Relaxed surfaces of BiLiF6 (P-1)

Miller indices refer to the conventional cell with roughly a = 5.0 Å, b = 8.7 Å, c = 14.2 Å, alpha = 101.9°, beta = 90.0°, gamma = 90.0°. A slab's termination, or an adsorbate's site, needn't be the most stable one. Unless it was free, the lattice is the bulk crystal's, which may come from another functional.

A (001) slab (6 Bi, 36 F and 6 Li atoms), relaxed in r2SCAN+rVV10:
48
Lattice="5.0232 0 0 0.0446 8.6949 0 0 0 26.1551" pbc="T T F"
F 0.906 4.306 7.259
F 3.394 5.829 7.308
F 0.899 7.273 7.317
F 0.851 1.387 7.36
F 3.421 2.893 7.359
F 3.46 8.661 7.396
Bi 2.547 1.444 8.346
Bi 0.077 5.769 8.276
F 4.302 4.446 9.6
F 1.631 5.795 9.592
F 1.794 0.011 9.693
F 4.154 1.449 9.697
F 1.722 2.736 9.67
F 4.311 7.179 9.651
Li 0.028 3.027 10.539
Li 2.619 7.047 10.524
Li 0.108 8.668 10.542
F 3.431 0.005 11.928
F 0.921 1.419 11.914
F 0.801 4.305 11.943
F 0.95 7.191 11.884
F 3.432 2.849 11.972
F 3.451 5.87 11.972
Bi 2.578 1.436 13.078
Bi 0.088 5.784 13.078
F 1.723 0.024 14.183
F 4.234 1.453 14.241
F 1.725 2.867 14.227
F 1.749 5.698 14.184
F 4.399 7.262 14.212
F 4.25 4.377 14.271
Li 0.069 2.899 15.614
Li 2.581 4.52 15.631
Li 0.149 8.541 15.616
F 3.434 0.137 16.485
F 1.002 1.423 16.458
F 3.362 2.861 16.463
F 0.89 4.388 16.504
F 3.57 5.773 16.563
F 0.898 7.122 16.555
Bi 2.609 1.429 17.809
Bi 0.1 5.799 17.879
F 4.304 1.486 18.795
F 1.741 2.906 18.759
F 4.301 4.294 18.838
F 1.807 5.739 18.847
F 1.779 8.674 18.796
F 4.295 7.262 18.896

A (001) slab (12 Bi, 72 F and 12 Li atoms), relaxed in r2SCAN+rVV10 with the first 50 atoms held:
96
Lattice="5.0232 0 0 0.0446 8.6949 0 0 0 40.2115" pbc="T T F"
Bi 2.578 1.436 13.078
Bi 0.088 5.784 13.078
F 1.737 0.039 14.184
F 4.209 1.461 14.243
F 1.727 2.843 14.226
F 1.731 5.677 14.181
F 4.427 7.25 14.217
F 4.255 4.404 14.272
Li 0.075 2.889 15.669
Li 2.578 4.538 15.668
Li 0.155 8.52 15.654
F 3.451 0.155 16.532
F 1.028 1.417 16.501
F 3.363 2.848 16.508
F 0.889 4.394 16.546
F 3.585 5.75 16.615
F 0.879 7.103 16.604
Bi 2.618 1.426 17.848
Bi 0.103 5.786 17.923
F 4.299 1.482 18.826
F 1.75 2.892 18.78
F 1.801 8.67 18.812
F 4.316 4.287 18.864
F 1.804 5.738 18.866
F 4.293 7.234 18.925
F 0.951 1.422 21.286
F 3.44 2.918 21.345
F 0.928 4.369 21.347
F 3.494 5.764 21.431
F 0.945 7.175 21.386
F 3.487 8.681 21.4
Bi 0.118 2.87 22.289
Bi 2.626 7.23 22.364
F 4.365 1.553 23.608
F 1.659 2.906 23.597
F 4.356 4.262 23.665
F 1.881 5.809 23.703
F 4.216 7.239 23.711
F 1.793 8.501 23.679
Li 2.667 4.118 24.543
Li 0.146 5.767 24.543
Li 0.066 0.136 24.557
F 0.989 4.252 25.939
F 0.817 1.406 25.995
F 3.514 2.979 26.03
F 3.517 5.813 25.985
F 1.035 7.195 25.969
F 3.507 8.617 26.028
Bi 0.132 2.872 27.134
Bi 2.666 7.22 27.134
F 0.906 4.305 7.262
F 3.393 5.83 7.311
F 0.9 7.274 7.321
F 0.85 1.388 7.364
F 3.421 2.895 7.361
F 3.458 8.662 7.4
Bi 2.546 1.445 8.349
Bi 0.077 5.769 8.278
F 4.302 4.447 9.603
F 1.63 5.795 9.596
F 1.794 0.013 9.695
F 4.152 1.449 9.7
F 1.721 2.736 9.673
F 4.311 7.179 9.654
Li 0.027 3.026 10.541
Li 2.618 7.049 10.525
Li 0.107 8.669 10.543
F 3.434 0.002 11.934
F 0.918 1.417 11.917
F 0.799 4.303 11.944
F 0.953 7.193 11.889
F 3.431 2.852 11.973
F 3.447 5.877 11.978
F 1.797 2.779 28.234
F 1.813 5.804 28.238
F 4.291 1.463 28.322
F 4.445 4.353 28.268
F 4.326 7.24 28.294
F 1.81 8.655 28.278
Li 2.626 1.607 29.687
Li 0.194 5.63 29.671
Li 0.158 8.682 29.668
F 3.523 5.92 30.538
F 1.092 7.208 30.512
F 3.451 8.643 30.516
F 0.933 1.477 30.558
F 3.614 2.861 30.615
F 0.943 4.209 30.608
Bi 0.144 2.887 31.933
Bi 2.698 7.211 31.863
F 4.394 7.268 32.848
F 1.83 8.689 32.812
F 4.344 1.382 32.891
F 1.851 2.826 32.901
F 4.338 4.351 32.949
F 1.823 5.761 32.85
